Relaxed structures: Fm-3m Cu(111) on R-3 BaSnF6(11-20)

6 cells of Cu(111) on 1 of BaSnF6(11-20), with [01-1] along [1-10-1]; the film is strained by −3.3% and −3.4% in the plane and +2.0% along its normal. The learned potential PET-MAD placed the film on the substrate, for up to three pairs of terminations. DFT then relaxed up to 6 Å on each side of the interface, with the rest of the substrate held and the rest of the film rigid, and the same atoms of each slab alone.

The interface (5 Ba, 36 Cu, 30 F and 5 Sn atoms), relaxed in r2SCAN+rVV10:
76
Lattice="4.8797 0 0 -1.2212 6.3382 0 0 0 44.8" pbc="T T F"
F 0.851 2.129 7.297
F 3.311 3.863 7.605
F 1.042 4.99 8.284
Sn 1.802 3.184 8.647
Ba -1.204 6.325 8.87
F 2.617 1.412 9.085
F 0.311 2.666 9.856
F 2.727 4.037 10.207
F 0.281 5.479 10.967
F 4.01 0.502 11.388
F 1.764 1.794 12.039
Ba 4.259 3.169 12.404
Sn 1.22 6.334 12.484
F 1.898 4.525 12.884
F -0.356 5.825 13.556
F 3.391 0.873 13.971
F 0.878 2.297 14.627
F 3.403 3.682 15.042
F 1.15 4.983 15.714
Ba 0 0 16.129
Sn 1.829 3.169 16.129
F 2.508 1.356 16.544
F 0.255 2.656 17.216
F 2.781 4.042 17.631
F 0.267 5.466 18.287
F 4.014 0.513 18.702
F 1.761 1.814 19.374
Sn 2.438 0.007 19.774
Ba -0.608 3.175 19.803
F 1.891 4.545 20.203
F -0.347 5.845 20.87
F 3.385 0.86 21.283
F 0.904 2.307 21.964
F 3.365 3.697 22.332
F 1.075 4.967 23.107
Ba -0.004 0.032 23.412
Sn 1.845 3.171 23.482
F 2.575 1.369 23.885
F 0.315 2.566 24.555
F 2.824 4.173 24.876
Cu 2.116 0.261 27.174
Cu 4.56 0.26 27.215
Cu 0.89 2.365 27.179
Cu 3.336 2.358 27.212
Cu -0.314 4.494 27.21
Cu 2.12 4.49 27.181
Cu 0.896 0.963 29.282
Cu 3.332 0.959 29.285
Cu -0.326 3.073 29.27
Cu 2.111 3.076 29.26
Cu 0.897 5.188 29.273
Cu 3.332 5.184 29.283
Cu 2.113 1.638 31.368
Cu 4.553 1.636 31.368
Cu 0.892 3.747 31.363
Cu 3.332 3.745 31.365
Cu -0.327 5.859 31.367
Cu 2.112 5.86 31.372
Cu 2.117 0.218 33.46
Cu 4.557 0.218 33.46
Cu 0.896 2.331 33.46
Cu 3.336 2.331 33.46
Cu -0.324 4.444 33.46
Cu 2.116 4.444 33.46
Cu 0.893 0.917 35.531
Cu 3.333 0.917 35.531
Cu -0.327 3.03 35.531
Cu 2.113 3.03 35.531
Cu 0.893 5.142 35.531
Cu 3.332 5.142 35.531
Cu 2.115 1.622 37.608
Cu 4.554 1.622 37.608
Cu 0.894 3.735 37.608
Cu 3.334 3.735 37.608
Cu -0.326 5.848 37.608
Cu 2.114 5.848 37.608

The slab of R-3 BaSnF6(11-20) alone (5 Ba, 30 F and 5 Sn atoms), relaxed in r2SCAN+rVV10:
40
Lattice="4.8797 0 0 -1.2212 6.3382 0 0 0 30.72" pbc="T T F"
F 0.851 2.129 6.529
F 3.311 3.863 6.837
F 1.042 4.99 7.516
Sn 1.802 3.184 7.879
Ba -1.204 6.325 8.101
F 2.617 1.412 8.317
F 0.311 2.666 9.088
F 2.727 4.037 9.439
F 0.281 5.479 10.199
F 4.01 0.502 10.62
F 1.764 1.794 11.27
Ba 4.259 3.169 11.635
Sn 1.22 6.334 11.716
F 1.898 4.525 12.116
F -0.356 5.825 12.787
F 3.391 0.873 13.203
F 0.878 2.297 13.859
F 3.403 3.682 14.274
F 1.15 4.983 14.945
Ba 0 0 15.361
Sn 1.829 3.169 15.361
F 2.508 1.356 15.776
F 0.255 2.656 16.447
F 2.781 4.042 16.863
F 0.267 5.466 17.519
F 4.014 0.513 17.934
F 1.761 1.814 18.606
Sn 2.439 0.005 19.001
Ba -0.603 3.171 19.069
F 1.896 4.547 19.441
F -0.348 5.841 20.099
F 3.38 0.856 20.517
F 0.922 2.304 21.26
F 3.346 3.678 21.613
F 1.042 4.93 22.388
Ba 4.858 0.009 22.61
Sn 1.851 3.154 22.81
F 2.608 1.351 23.175
F 0.343 2.483 23.852
F 2.802 4.197 24.164

The strained slab of Fm-3m Cu(111) alone (36 Cu atoms), relaxed in r2SCAN+rVV10:
36
Lattice="4.8797 0 0 -1.2212 6.3382 0 0 0 24" pbc="T T F"
Cu 2.107 0.275 6.771
Cu 4.546 0.275 6.771
Cu 0.886 2.388 6.771
Cu 3.326 2.388 6.771
Cu -0.334 4.5 6.771
Cu 2.106 4.5 6.771
Cu 0.884 0.979 8.854
Cu 3.324 0.979 8.856
Cu -0.336 3.092 8.855
Cu 2.104 3.092 8.854
Cu 0.883 5.205 8.855
Cu 3.323 5.205 8.855
Cu 2.103 1.67 10.946
Cu 4.543 1.67 10.946
Cu 0.882 3.783 10.946
Cu 3.322 3.782 10.946
Cu -0.338 5.895 10.946
Cu 2.102 5.895 10.946
Cu 2.105 0.262 13.035
Cu 4.545 0.262 13.035
Cu 0.885 2.374 13.035
Cu 3.325 2.374 13.035
Cu -0.335 4.487 13.035
Cu 2.105 4.487 13.035
Cu 0.882 0.961 15.106
Cu 3.322 0.961 15.106
Cu -0.338 3.073 15.106
Cu 2.102 3.073 15.106
Cu 0.881 5.186 15.106
Cu 3.321 5.186 15.106
Cu 2.103 1.666 17.184
Cu 4.543 1.666 17.184
Cu 0.883 3.779 17.184
Cu 3.323 3.779 17.184
Cu -0.337 5.891 17.184
Cu 2.103 5.891 17.184
